Relaxed structures from a DFT study of the reaction N-H* + Si(OEt)4 → N-Si(OEt)3* + EtOH (first ligand exchange) on β-Si3N4(0001) with 6.0 NH2 and 6.0 NH per nm²

They can include metastable forms and reference structures, such as a clean host or a free molecule. Learned potentials proposed many of the starting structures, and made any amorphous part.

A slab (C8H65N69O4Si46), relaxed in r2SCAN+rVV10 with the first 60 atoms held:
192
Lattice="13.1581 0 0 -6.5791 11.3953 0 0 0 30" pbc="T T F"
H 10.907 0.976 6
H 6.859 1.361 6
H 1.971 1.461 6
H 4.328 4.775 6
H 0.28 5.159 6
H 8.55 5.26 6
H -2.251 8.573 6
H 6.859 8.958 6
H 1.971 9.058 6
H 4.546 1.866 6.36
H -0.657 2.727 6.36
H 9.269 3.005 6.359
H -2.033 5.664 6.36
H 5.922 6.525 6.36
H 2.689 6.803 6.359
H 4.546 9.463 6.36
H -0.657 10.323 6.36
H -3.89 10.602 6.359
N 8.772 0 7.197
Si 10.487 0.212 7.197
Si 7.731 1.379 7.197
Si 1.52 2.207 7.197
N -0.203 2.392 7.197
N 4.609 2.426 7.197
N 8.752 2.779 7.197
N 2.193 3.798 7.197
Si 3.908 4.011 7.197
Si 1.152 5.177 7.197
Si 8.099 6.006 7.197
N -1.97 6.225 7.197
N 6.376 6.191 7.197
N 2.173 6.577 7.197
N -4.386 7.597 7.197
Si -2.672 7.809 7.197
Si 7.731 8.975 7.197
Si 1.52 9.804 7.197
N -0.203 9.989 7.197
N 4.609 10.023 7.197
N -4.406 10.375 7.197
N 4.386 0 8.649
N 10.985 1.02 8.649
N 1.97 1.372 8.649
N 6.783 1.406 8.649
Si 5.059 1.591 8.649
Si -1.152 2.42 8.649
Si 9.251 3.586 8.649
N -2.193 3.799 8.649
N 4.406 4.818 8.649
N 0.203 5.205 8.649
N 8.549 5.171 8.649
Si -1.52 5.389 8.649
Si 5.427 6.218 8.649
Si 2.672 7.384 8.649
N 4.386 7.597 8.649
N -2.173 8.617 8.649
N 1.97 8.969 8.649
N 6.782 9.003 8.649
Si 5.059 9.188 8.649
Si -1.152 10.017 8.649
Si -3.908 11.183 8.649
N 8.772 0 10.131
Si 10.492 0.2 10.103
Si 7.738 1.39 10.102
Si 1.505 2.208 10.102
N -0.219 2.391 10.095
N 4.617 2.414 10.093
N 8.76 2.792 10.093
N 2.193 3.799 10.132
Si 3.914 3.999 10.102
Si 1.159 5.189 10.102
Si 8.085 6.006 10.101
N -1.962 6.211 10.094
N 6.36 6.191 10.095
N 2.181 6.591 10.095
N -4.386 7.597 10.133
Si -2.665 7.797 10.101
Si 7.738 8.987 10.102
Si 1.506 9.805 10.104
N -0.219 9.988 10.094
N 4.617 10.009 10.095
N -4.398 10.389 10.095
N 4.387 0.001 11.648
N 10.99 0.999 11.557
N 1.952 1.376 11.556
N 6.795 1.424 11.555
Si 5.077 1.588 11.554
Si -1.164 2.403 11.557
Si 9.247 3.598 11.556
N 10.965 3.795 11.647
N 4.411 4.803 11.556
N 0.215 5.218 11.556
N 8.531 5.172 11.555
Si -1.505 5.381 11.554
Si 5.415 6.209 11.556
Si 2.665 7.402 11.558
N -2.166 8.599 11.556
N 1.949 8.974 11.559
N 6.795 9.018 11.557
Si 5.074 9.186 11.558
Si -1.162 10.006 11.556
Si -3.91 11.199 11.555
N 4.385 7.599 11.651
N -0.155 2.419 12.936
N 4.551 2.453 12.931
N 8.756 2.725 12.94
N -2.021 6.244 12.935
N 6.421 6.221 12.938
N 2.174 6.52 12.936
N -0.161 10.021 12.94
N 4.563 10.05 12.942
N -4.398 10.32 12.938
Si 10.476 0.23 13.027
Si 7.723 1.363 13.022
Si 1.537 2.209 13.018
Si 3.894 4.028 13.017
Si 1.142 5.16 13.019
Si 8.116 6.008 13.015
Si -2.682 7.818 13.013
Si 7.727 8.961 13.016
Si 1.536 9.807 13.027
N 8.771 0.001 13.182
N 2.191 3.799 13.187
N -4.386 7.596 13.182
H 4.129 1.82 13.609
H 9.525 2.661 13.609
H -0.503 3.085 13.624
H -2.441 5.612 13.617
H 2.925 6.483 13.624
H 6.085 6.903 13.618
H 4.136 9.418 13.619
H -3.642 10.274 13.62
H -0.49 10.721 13.607
N 10.911 1.135 14.424
N 6.703 1.301 14.406
N 2.1 1.375 14.427
N 4.342 4.925 14.429
N 0.14 5.095 14.429
N 8.677 5.17 14.423
N -2.228 8.712 14.425
N 6.726 8.896 14.425
N 2.083 8.969 14.43
H 6.023 2.039 14.513
H 8.372 4.211 14.52
H 5.325 5.127 14.548
H -1.241 8.921 14.508
H 6.055 9.643 14.543
H 1.784 0.424 14.555
H 11.887 1.331 14.584
H -0.525 5.846 14.552
H 1.767 8.018 14.556
H 10.411 0.911 15.276
H 7.132 1.057 15.289
H 2.021 1.908 15.282
H 3.931 4.577 15.284
H 0.646 4.907 15.283
H 8.544 5.686 15.283
H -2.595 8.321 15.282
H 7.226 8.71 15.283
H 2.062 9.487 15.3
H 4.598 0.444 15.936
H 4.261 8.841 16.103
H -0.333 10.018 16.3
H 10.098 3.003 16.53
H 7.593 3.174 16.466
H 4.826 10.414 16.688
H -2.763 10.47 16.718
C -2.015 11.252 16.854
C 4.567 9.397 16.99
O 9.348 1.198 17.062
C -0.666 10.638 17.139
O 6.867 0.293 17.344
C 9.483 2.6 17.337
C 8.147 3.309 17.397
H 5.46 8.92 17.402
O 2.274 10.018 17.507
H 8.305 4.378 17.556
H 4.255 0.502 17.679
Si 8.402 0.146 17.85
C 3.466 9.408 18.025
H -0.704 10 18.03
H 7.535 2.931 18.219
H 10.024 2.718 18.281
H 3.196 8.389 18.312
H 3.784 9.938 18.931
O 8.563 0.482 19.438
H 5.904 0.797 19.837
H 0.879 10.235 20.08
C 1.166 11.238 20.421
C 6.518 0.673 20.73
H 6.811 1.661 21.087
H 1.783 11.112 21.315
H 5.917 0.19 21.504

A slab (C8H65N69O4Si46), relaxed in r2SCAN+rVV10 with the first 60 atoms held:
192
Lattice="13.1581 0 0 -6.5791 11.3953 0 0 0 30" pbc="T T F"
H 10.907 0.976 6
H 6.859 1.361 6
H 1.971 1.461 6
H 4.328 4.775 6
H 0.28 5.159 6
H 8.55 5.26 6
H -2.251 8.573 6
H 6.859 8.958 6
H 1.971 9.058 6
H 4.546 1.866 6.36
H -0.657 2.727 6.36
H 9.269 3.005 6.359
H -2.033 5.664 6.36
H 5.922 6.525 6.36
H 2.689 6.803 6.359
H 4.546 9.463 6.36
H -0.657 10.323 6.36
H -3.89 10.602 6.359
N 8.772 0 7.197
Si 10.487 0.212 7.197
Si 7.731 1.379 7.197
Si 1.52 2.207 7.197
N -0.203 2.392 7.197
N 4.609 2.426 7.197
N 8.752 2.779 7.197
N 2.193 3.798 7.197
Si 3.908 4.011 7.197
Si 1.152 5.177 7.197
Si 8.099 6.006 7.197
N -1.97 6.225 7.197
N 6.376 6.191 7.197
N 2.173 6.577 7.197
N -4.386 7.597 7.197
Si -2.672 7.809 7.197
Si 7.731 8.975 7.197
Si 1.52 9.804 7.197
N -0.203 9.989 7.197
N 4.609 10.023 7.197
N -4.406 10.375 7.197
N 4.386 0 8.649
N 10.985 1.02 8.649
N 1.97 1.372 8.649
N 6.783 1.406 8.649
Si 5.059 1.591 8.649
Si -1.152 2.42 8.649
Si 9.251 3.586 8.649
N -2.193 3.799 8.649
N 4.406 4.818 8.649
N 0.203 5.205 8.649
N 8.549 5.171 8.649
Si -1.52 5.389 8.649
Si 5.427 6.218 8.649
Si 2.672 7.384 8.649
N 4.386 7.597 8.649
N -2.173 8.617 8.649
N 1.97 8.969 8.649
N 6.782 9.003 8.649
Si 5.059 9.188 8.649
Si -1.152 10.017 8.649
Si -3.908 11.183 8.649
N 8.772 0 10.13
Si 10.493 0.2 10.103
Si 7.738 1.39 10.101
Si 1.505 2.208 10.102
N -0.219 2.391 10.095
N 4.617 2.414 10.093
N 8.76 2.792 10.094
N 2.193 3.798 10.131
Si 3.914 3.999 10.102
Si 1.159 5.189 10.102
Si 8.085 6.006 10.102
N -1.963 6.211 10.095
N 6.36 6.191 10.095
N 2.18 6.591 10.095
N -4.386 7.597 10.132
Si -2.665 7.797 10.101
Si 7.738 8.987 10.102
Si 1.506 9.805 10.103
N -0.219 9.988 10.094
N 4.618 10.009 10.095
N -4.398 10.389 10.095
N 4.387 0.001 11.648
N 10.99 0.999 11.558
N 1.952 1.376 11.556
N 6.796 1.423 11.554
Si 5.077 1.588 11.555
Si -1.164 2.404 11.557
Si 9.247 3.599 11.556
N 10.965 3.796 11.648
N 4.41 4.803 11.555
N 0.215 5.217 11.555
N 8.531 5.173 11.556
Si -1.505 5.382 11.554
Si 5.414 6.209 11.555
Si 2.665 7.402 11.557
N 4.385 7.598 11.649
N -2.167 8.599 11.556
N 1.949 8.974 11.559
N 6.795 9.018 11.557
Si 5.074 9.185 11.558
Si -1.162 10.006 11.556
Si -3.91 11.199 11.555
N -0.155 2.419 12.936
N 4.554 2.455 12.932
N 8.756 2.724 12.939
N -2.021 6.245 12.937
N 6.42 6.221 12.938
N 2.173 6.52 12.935
N -0.16 10.019 12.941
N 4.562 10.048 12.941
N -4.399 10.32 12.938
Si 10.477 0.228 13.028
Si 7.724 1.362 13.02
Si 1.537 2.209 13.018
Si 3.894 4.029 13.017
Si 1.142 5.16 13.018
Si 8.114 6.007 13.016
Si -2.682 7.819 13.015
Si 7.726 8.96 13.017
Si 1.537 9.806 13.027
N 8.771 0 13.183
N 2.191 3.799 13.186
N -4.386 7.595 13.184
H 4.137 1.821 13.613
H 9.522 2.664 13.61
H -0.503 3.083 13.626
H -2.435 5.612 13.62
H 2.923 6.486 13.624
H 6.081 6.9 13.619
H 4.136 9.415 13.618
H -3.644 10.278 13.622
H -0.493 10.714 13.61
N 10.917 1.128 14.428
N 6.706 1.303 14.406
N 2.099 1.375 14.428
N 4.339 4.927 14.429
N 0.143 5.095 14.43
N 8.667 5.168 14.428
N -2.23 8.714 14.427
N 6.726 8.896 14.425
N 2.085 8.969 14.431
H 6.041 2.054 14.523
H 8.345 4.215 14.533
H -1.243 8.911 14.524
H 6.059 9.645 14.549
H 1.78 0.426 14.56
H 11.896 1.323 14.578
H 5.321 5.126 14.555
H -0.519 5.848 14.559
H 1.765 8.021 14.563
H 10.441 0.875 15.285
H 7.138 1.051 15.284
H 2.025 1.911 15.282
H 3.919 4.585 15.282
H 0.653 4.902 15.281
H 8.553 5.693 15.285
H -2.616 8.337 15.283
H 7.225 8.7 15.282
H 2.072 9.492 15.299
H 4.607 0.597 15.984
H 9.748 2.99 16.133
H 4.303 8.886 16.093
H -0.321 10.155 16.231
H 8.074 2.797 16.668
H -2.738 10.578 16.699
H 4.891 10.412 16.776
C -1.993 11.357 16.87
C 9.12 2.659 16.963
C 4.589 9.39 17.016
O 9.384 1.257 17.122
C -0.639 10.734 17.104
O 6.902 0.376 17.343
H 5.448 8.866 17.442
O 2.3 10.062 17.46
H 4.282 0.559 17.732
Si 8.429 0.178 17.86
H 9.29 4.501 18.045
C 3.444 9.39 18.003
H -0.664 10.053 17.964
C 9.436 3.434 18.223
H 3.129 8.367 18.228
H 10.473 3.271 18.521
H 3.736 9.866 18.945
H 8.792 3.126 19.048
O 8.572 0.411 19.468
H 5.9 0.504 19.901
H 1.015 10.043 19.985
C 1.233 11.036 20.4
C 6.531 0.353 20.779
H 6.754 1.329 21.211
H 1.866 10.888 21.279
H -0.607 11.164 21.513

A slab (C8H65N69O4Si46), relaxed in r2SCAN+rVV10 with the first 60 atoms held:
192
Lattice="13.1581 0 0 -6.5791 11.3953 0 0 0 30" pbc="T T F"
H 10.907 0.976 6
H 6.859 1.361 6
H 1.971 1.461 6
H 4.328 4.775 6
H 0.28 5.159 6
H 8.55 5.26 6
H -2.251 8.573 6
H 6.859 8.958 6
H 1.971 9.058 6
H 4.546 1.866 6.36
H -0.657 2.727 6.36
H 9.269 3.005 6.359
H -2.033 5.664 6.36
H 5.922 6.525 6.36
H 2.689 6.803 6.359
H 4.546 9.463 6.36
H -0.657 10.323 6.36
H -3.89 10.602 6.359
N 8.772 0 7.197
Si 10.487 0.212 7.197
Si 7.731 1.379 7.197
Si 1.52 2.207 7.197
N -0.203 2.392 7.197
N 4.609 2.426 7.197
N 8.752 2.779 7.197
N 2.193 3.798 7.197
Si 3.908 4.011 7.197
Si 1.152 5.177 7.197
Si 8.099 6.006 7.197
N -1.97 6.225 7.197
N 6.376 6.191 7.197
N 2.173 6.577 7.197
N -4.386 7.597 7.197
Si -2.672 7.809 7.197
Si 7.731 8.975 7.197
Si 1.52 9.804 7.197
N -0.203 9.989 7.197
N 4.609 10.023 7.197
N -4.406 10.375 7.197
N 4.386 0 8.649
N 10.985 1.02 8.649
N 1.97 1.372 8.649
N 6.783 1.406 8.649
Si 5.059 1.591 8.649
Si -1.152 2.42 8.649
Si 9.251 3.586 8.649
N -2.193 3.799 8.649
N 4.406 4.818 8.649
N 0.203 5.205 8.649
N 8.549 5.171 8.649
Si -1.52 5.389 8.649
Si 5.427 6.218 8.649
Si 2.672 7.384 8.649
N 4.386 7.597 8.649
N -2.173 8.617 8.649
N 1.97 8.969 8.649
N 6.782 9.003 8.649
Si 5.059 9.188 8.649
Si -1.152 10.017 8.649
Si -3.908 11.183 8.649
N 8.772 0 10.13
Si 10.493 0.2 10.101
Si 7.738 1.391 10.102
Si 1.506 2.208 10.102
N -0.219 2.392 10.094
N 4.617 2.412 10.095
N 8.761 2.792 10.094
N 2.193 3.798 10.131
Si 3.914 3.998 10.102
Si 1.159 5.189 10.101
Si 8.085 6.007 10.102
N -1.962 6.211 10.094
N 6.36 6.19 10.095
N 2.181 6.59 10.094
N -4.386 7.598 10.131
Si -2.665 7.798 10.101
Si 7.737 8.987 10.102
Si 1.506 9.804 10.102
N -0.219 9.989 10.094
N 4.617 10.009 10.095
N -4.398 10.39 10.095
N 10.991 1.002 11.555
N 1.952 1.376 11.557
N 6.798 1.423 11.556
Si 5.079 1.588 11.558
Si -1.165 2.409 11.555
Si 9.245 3.602 11.556
N -2.194 3.799 11.647
N 4.409 4.801 11.557
N 0.215 5.22 11.556
N 8.531 5.176 11.556
Si -1.506 5.385 11.555
Si 5.416 6.206 11.557
Si 2.668 7.399 11.555
N 4.386 7.596 11.648
N -2.167 8.598 11.555
N 1.951 8.971 11.556
N 6.793 9.017 11.557
Si 5.073 9.183 11.557
Si -1.163 10.005 11.555
Si -3.912 11.198 11.557
N 4.386 0.001 11.652
N -0.157 2.427 12.935
N 4.562 2.455 12.937
N 8.751 2.729 12.939
N -2.02 6.249 12.938
N 6.419 6.214 12.94
N 2.179 6.521 12.938
N -0.157 10.025 12.936
N 4.557 10.047 12.939
N -4.405 10.322 12.939
Si 10.474 0.227 13.017
Si 7.724 1.366 13.024
Si 1.536 2.212 13.016
Si 3.897 4.026 13.02
Si 1.145 5.162 13.017
Si 8.114 6.005 13.02
Si -2.685 7.822 13.018
Si 7.722 8.959 13.02
Si 1.539 9.806 13.019
N 8.771 0.001 13.179
N 2.192 3.8 13.187
N 8.769 7.595 13.182
H 4.164 1.824 13.63
H 9.501 2.692 13.628
H -0.5 3.103 13.617
H -2.44 5.616 13.618
H 2.94 6.47 13.615
H 6.079 6.89 13.623
H 4.133 9.418 13.622
H -3.641 10.261 13.613
H -0.482 10.732 13.594
N 10.928 1.129 14.422
N 6.731 1.297 14.424
N 2.082 1.373 14.432
N 4.334 4.926 14.431
N 0.139 5.099 14.424
N 8.677 5.177 14.43
N -2.246 8.736 14.409
N 6.722 8.892 14.429
N 2.087 8.976 14.432
H 1.759 0.419 14.529
H 11.912 1.327 14.536
H -0.528 5.85 14.537
H 1.804 8.009 14.517
H -1.279 9.005 14.515
H 6.084 2.045 14.619
H 8.36 4.228 14.573
H 5.313 5.128 14.574
H 6.048 9.632 14.56
H 10.526 0.769 15.276
H 7.111 0.867 15.257
H 1.93 1.896 15.284
H 3.889 4.615 15.283
H 0.637 4.912 15.283
H 8.624 5.718 15.282
H -2.649 8.455 15.291
H 7.213 8.676 15.285
H 1.888 9.491 15.282
H -1.78 11.362 15.476
H -0.047 7.931 16.083
H -3.212 10.925 16.401
H 3.583 10.189 16.549
C -2.167 11.232 16.489
H 9.003 1.031 16.714
H 3.972 1.911 16.745
H -1.406 5.976 16.796
O 1.02 10.972 16.909
H 0.937 6.852 17.074
C 0.07 7.52 17.092
O -1.483 10.135 17.11
C 4.526 1.128 17.269
C 8.781 0.219 17.412
H 5.566 1.452 17.353
C -1.18 6.776 17.505
H -2.028 7.464 17.537
C 3.361 10.645 17.516
Si -0.031 10.122 17.828
H 4.254 11.168 17.865
O 0.369 8.561 18.025
H 3.132 9.847 18.224
H 4.117 1.024 18.277
H 8.561 0.665 18.386
H -1.056 6.337 18.497
O 0.009 10.818 19.297
H -1.812 10.163 20.036
C -0.786 10.338 20.382
H -0.383 9.379 20.725
H 5.407 0.917 21.141
C -0.769 11.361 21.492
H 6.83 0.134 21.84
H -1.371 11.018 22.335

A slab (C8H65N69O4Si46), relaxed in r2SCAN+rVV10 with the first 60 atoms held:
192
Lattice="13.1581 0 0 -6.5791 11.3953 0 0 0 30" pbc="T T F"
H 10.907 0.976 6
H 6.859 1.361 6
H 1.971 1.461 6
H 4.328 4.775 6
H 0.28 5.159 6
H 8.55 5.26 6
H -2.251 8.573 6
H 6.859 8.958 6
H 1.971 9.058 6
H 4.546 1.866 6.36
H -0.657 2.727 6.36
H 9.268 3.005 6.359
H -2.033 5.664 6.36
H 5.922 6.525 6.36
H 2.69 6.803 6.359
H 4.546 9.463 6.36
H -0.657 10.323 6.36
H -3.89 10.602 6.359
N 8.772 0 7.197
Si 10.487 0.212 7.197
Si 7.731 1.378 7.197
Si 1.52 2.207 7.197
N -0.203 2.392 7.197
N 4.609 2.426 7.197
N 8.752 2.779 7.197
N 2.193 3.798 7.197
Si 3.908 4.011 7.197
Si 1.152 5.177 7.197
Si 8.099 6.006 7.197
N -1.97 6.225 7.197
N 6.376 6.19 7.197
N 2.173 6.577 7.197
N -4.386 7.597 7.197
Si -2.672 7.809 7.197
Si 7.731 8.975 7.197
Si 1.52 9.804 7.197
N -0.203 9.989 7.197
N 4.609 10.023 7.197
N -4.406 10.375 7.197
N 4.386 0 8.649
N 10.985 1.02 8.649
N 1.97 1.372 8.649
N 6.782 1.406 8.649
Si 5.059 1.591 8.649
Si -1.152 2.42 8.649
Si 9.251 3.586 8.649
N -2.193 3.798 8.649
N 4.406 4.818 8.649
N 0.203 5.205 8.649
N 8.549 5.171 8.649
Si -1.52 5.39 8.649
Si 5.427 6.218 8.649
Si 2.672 7.384 8.649
N 4.386 7.597 8.649
N -2.173 8.617 8.649
N 1.97 8.969 8.649
N 6.782 9.003 8.649
Si 5.059 9.188 8.649
Si -1.152 10.017 8.649
Si -3.908 11.183 8.649
N 8.772 0.001 10.129
Si 10.492 0.201 10.103
Si 7.738 1.391 10.102
Si 1.506 2.208 10.102
N -0.219 2.391 10.095
N 4.616 2.413 10.094
N 8.761 2.792 10.094
N 2.192 3.798 10.131
Si 3.913 3.999 10.102
Si 1.159 5.189 10.103
Si 8.085 6.006 10.102
N -1.962 6.211 10.095
N 6.36 6.189 10.095
N 2.18 6.591 10.096
N -4.386 7.597 10.131
Si -2.665 7.797 10.101
Si 7.738 8.987 10.101
Si 1.506 9.805 10.103
N -0.219 9.989 10.095
N 4.617 10.01 10.094
N -4.399 10.389 10.095
N 4.387 0.001 11.649
N 10.992 1.001 11.56
N 1.949 1.376 11.558
N 6.795 1.425 11.556
Si 5.075 1.588 11.555
Si -1.163 2.406 11.557
Si 9.249 3.6 11.555
N -2.191 3.798 11.647
N 4.409 4.801 11.557
N 0.216 5.218 11.557
N 8.531 5.172 11.556
Si -1.503 5.384 11.556
Si 5.413 6.207 11.556
Si 2.663 7.402 11.558
N 4.383 7.596 11.649
N -2.167 8.599 11.556
N 1.949 8.974 11.558
N 6.794 9.016 11.555
Si 5.074 9.182 11.555
Si -1.162 10.006 11.557
Si -3.911 11.2 11.555
N -0.161 2.416 12.942
N 4.546 2.451 12.932
N 8.766 2.721 12.938
N -2.018 6.248 12.939
N 6.42 6.22 12.938
N 2.167 6.526 12.941
N -0.16 10.018 12.943
N 4.56 10.043 12.937
N -4.402 10.32 12.936
Si 10.477 0.222 13.022
Si 7.725 1.364 13.02
Si 1.534 2.209 13.021
Si 3.891 4.027 13.019
Si 1.141 5.163 13.022
Si 8.114 6.007 13.016
Si -2.683 7.821 13.015
Si 7.726 8.958 13.015
Si 1.536 9.808 13.024
N 8.772 0 13.175
N 2.188 3.799 13.187
N 8.772 7.595 13.181
H 4.126 1.817 13.611
H 9.528 2.666 13.613
H -0.504 3.088 13.628
H -2.433 5.616 13.622
H 2.915 6.497 13.633
H 6.083 6.901 13.618
H 4.127 9.408 13.608
H -3.645 10.274 13.617
H -0.489 10.714 13.613
N 6.71 1.315 14.409
N 2.096 1.372 14.427
N 4.34 4.924 14.429
N 0.14 5.093 14.431
N 8.667 5.169 14.427
N -2.24 8.724 14.423
N 6.725 8.894 14.42
N 2.099 8.993 14.437
N 10.917 1.094 14.451
H 6.013 2.046 14.469
H 8.345 4.217 14.534
H -1.256 8.924 14.539
H 6.051 9.637 14.539
H 1.771 0.424 14.559
H 11.901 1.292 14.571
H 5.322 5.125 14.551
H -0.523 5.843 14.566
H 1.768 8.058 14.625
H 10.526 0.678 15.29
H 7.189 1.206 15.296
H 2.036 1.906 15.283
H 3.925 4.58 15.285
H 0.639 4.881 15.284
H 8.549 5.693 15.283
H -2.651 8.379 15.28
H 7.215 8.697 15.282
H 2.145 9.565 15.271
H 9.161 2.53 16.031
H 4.336 8.837 15.968
H -0.053 10.448 16.024
H -2.402 11.173 16.039
H 5.169 0.978 16.875
C -0.634 10.372 16.95
C -1.785 11.35 16.924
C 4.62 9.078 16.992
H -0.995 9.343 17.03
H 5.334 9.904 16.975
C 8.905 2.438 17.09
H 7.433 4 17.096
O 7.92 1.401 17.218
O 2.808 10.63 17.254
H 5.113 8.203 17.422
H 9.073 4.535 17.507
H 9.82 2.156 17.624
C 8.345 3.731 17.631
H 2.673 8.638 17.805
C 3.411 9.449 17.812
H -2.402 11.243 17.819
Si 8.187 0.019 18.032
O 0.211 10.597 18.089
H 8.109 3.637 18.693
H 3.684 9.648 18.853
O 8.69 0.261 19.557
H 6.975 1.296 20.123
C 7.818 0.76 20.576
H 0.158 10.32 20.855
H 8.393 1.481 21.162
C 0.741 11.025 21.448
H 1.581 10.495 21.897
H 6.688 0.019 22.249

A slab (C6H59N69O3Si46), relaxed in r2SCAN+rVV10 with the first 60 atoms held:
183
Lattice="13.1581 0 0 -6.5791 11.3953 0 0 0 30" pbc="T T F"
H 10.907 0.976 6
H 6.859 1.361 6
H 1.971 1.461 6
H 4.328 4.775 6
H 0.28 5.159 6
H 8.55 5.26 6
H -2.251 8.573 6
H 6.859 8.958 6
H 1.971 9.058 6
H 4.546 1.866 6.36
H -0.657 2.727 6.36
H 9.269 3.005 6.359
H -2.033 5.664 6.36
H 5.922 6.525 6.36
H 2.689 6.803 6.359
H 4.546 9.463 6.36
H -0.657 10.323 6.36
H -3.89 10.602 6.359
N 8.772 0 7.197
Si 10.487 0.212 7.197
Si 7.731 1.379 7.197
Si 1.52 2.207 7.197
N -0.203 2.392 7.197
N 4.609 2.426 7.197
N 8.752 2.779 7.197
N 2.193 3.798 7.197
Si 3.908 4.011 7.197
Si 1.152 5.177 7.197
Si 8.099 6.006 7.197
N -1.97 6.225 7.197
N 6.376 6.191 7.197
N 2.173 6.577 7.197
N -4.386 7.597 7.197
Si -2.672 7.809 7.197
Si 7.731 8.975 7.197
Si 1.52 9.804 7.197
N -0.203 9.989 7.197
N 4.609 10.023 7.197
N -4.406 10.375 7.197
N 4.386 0 8.649
N 10.985 1.02 8.649
N 1.97 1.372 8.649
N 6.783 1.406 8.649
Si 5.059 1.591 8.649
Si -1.152 2.42 8.649
Si 9.251 3.586 8.649
N -2.193 3.799 8.649
N 4.406 4.818 8.649
N 0.203 5.205 8.649
N 8.549 5.171 8.649
Si -1.52 5.389 8.649
Si 5.427 6.218 8.649
Si 2.672 7.384 8.649
N 4.386 7.597 8.649
N -2.173 8.617 8.649
N 1.97 8.969 8.649
N 6.782 9.003 8.649
Si 5.059 9.188 8.649
Si -1.152 10.017 8.649
Si -3.908 11.183 8.649
Si 10.491 0.2 10.101
Si 7.739 1.389 10.101
Si 1.506 2.209 10.102
N -0.219 2.394 10.095
N 4.616 2.414 10.094
N 8.761 2.792 10.095
N 2.192 3.8 10.131
Si 3.913 3.999 10.101
Si 1.159 5.19 10.102
Si 8.086 6.006 10.102
N -1.961 6.211 10.095
N 6.36 6.19 10.095
N 2.182 6.591 10.097
N -4.385 7.596 10.129
Si -2.664 7.797 10.101
Si 7.739 8.986 10.102
Si 1.505 9.803 10.104
N -0.219 9.987 10.093
N 4.617 10.009 10.097
N -4.4 10.39 10.094
N 2.192 11.393 10.125
N 4.383 0.003 11.642
N 10.988 1.004 11.552
N 1.952 1.379 11.556
N 6.795 1.422 11.55
Si 5.078 1.587 11.554
Si -1.164 2.407 11.557
Si 9.244 3.6 11.559
N 4.409 4.801 11.556
N 0.216 5.224 11.559
N 8.533 5.176 11.556
Si -1.506 5.385 11.557
Si 5.417 6.205 11.556
Si 2.669 7.401 11.558
N -2.168 8.6 11.555
N 1.945 8.969 11.564
N 6.797 9.012 11.557
Si 5.078 9.184 11.557
Si -1.167 10.009 11.551
Si -3.913 11.202 11.554
N -2.194 3.798 11.651
N 4.388 7.597 11.653
N -0.159 2.413 12.939
N 4.572 2.452 12.938
N 8.742 2.732 12.943
N 6.423 6.218 12.939
N -2.019 6.251 12.939
N -0.165 10.028 12.93
N 4.577 10.058 12.937
N -4.406 10.327 12.937
Si 10.476 0.231 13.017
Si 7.717 1.364 13.02
Si 1.536 2.206 13.021
Si 3.9 4.017 13.016
Si 1.144 5.156 13.021
Si 8.118 6.009 13.019
N 2.19 6.518 12.951
Si -2.68 7.826 13.018
Si 7.726 8.964 13.02
Si 1.526 9.827 13.017
N 8.774 0.004 13.149
N 2.195 3.796 13.182
N -4.384 7.599 13.183
H 4.182 1.818 13.634
H 9.495 2.682 13.629
H -0.509 3.07 13.635
H -2.445 5.618 13.617
H 2.984 6.402 13.584
H 6.087 6.904 13.613
H -3.654 10.29 13.623
H -0.506 10.708 13.61
H 4.288 9.434 13.683
H 1.85 7.951 14.279
N 10.891 1.124 14.437
N 6.736 1.251 14.428
N 2.097 1.378 14.432
N 4.335 4.931 14.418
N 0.141 5.093 14.426
N 8.676 5.179 14.431
N -2.233 8.728 14.424
N 6.745 8.879 14.439
N 1.952 8.956 14.447
H -0.545 5.827 14.534
H -1.254 8.945 14.547
H 1.773 0.432 14.574
H 11.873 1.288 14.607
H 8.359 4.229 14.566
H 5.316 5.133 14.55
H 6.07 9.599 14.648
H 6.103 1.999 14.663
H 7.213 0.86 15.231
H 10.43 0.753 15.258
H 2.035 1.921 15.282
H 3.901 4.622 15.276
H 0.639 4.92 15.289
H 8.611 5.717 15.284
H -2.656 8.411 15.284
H 7.248 8.597 15.269
Si 2.446 9.36 16.002
H 5.492 7.038 16.147
H 0.182 7.549 16.139
O 4.067 9.277 16.201
O 1.995 10.912 16.324
H 8.946 2.127 16.66
H -0.467 9.838 16.891
H 4.022 6.695 17.072
C 4.982 7.214 17.095
C 0.471 7.903 17.136
O 1.833 8.325 17.117
C 4.768 8.698 17.299
H 5.727 9.221 17.366
C 9.021 0.154 17.522
H 7.467 1.647 17.506
C 8.557 1.593 17.529
H 10.117 0.105 17.574
C -0.467 9.002 17.594
H -1.487 8.618 17.669
H 0.422 7.051 17.82
H 5.584 6.801 17.908
H 4.223 8.88 18.232
H 8.908 2.096 18.431
H 2.046 11.012 18.392
H -0.17 9.376 18.575
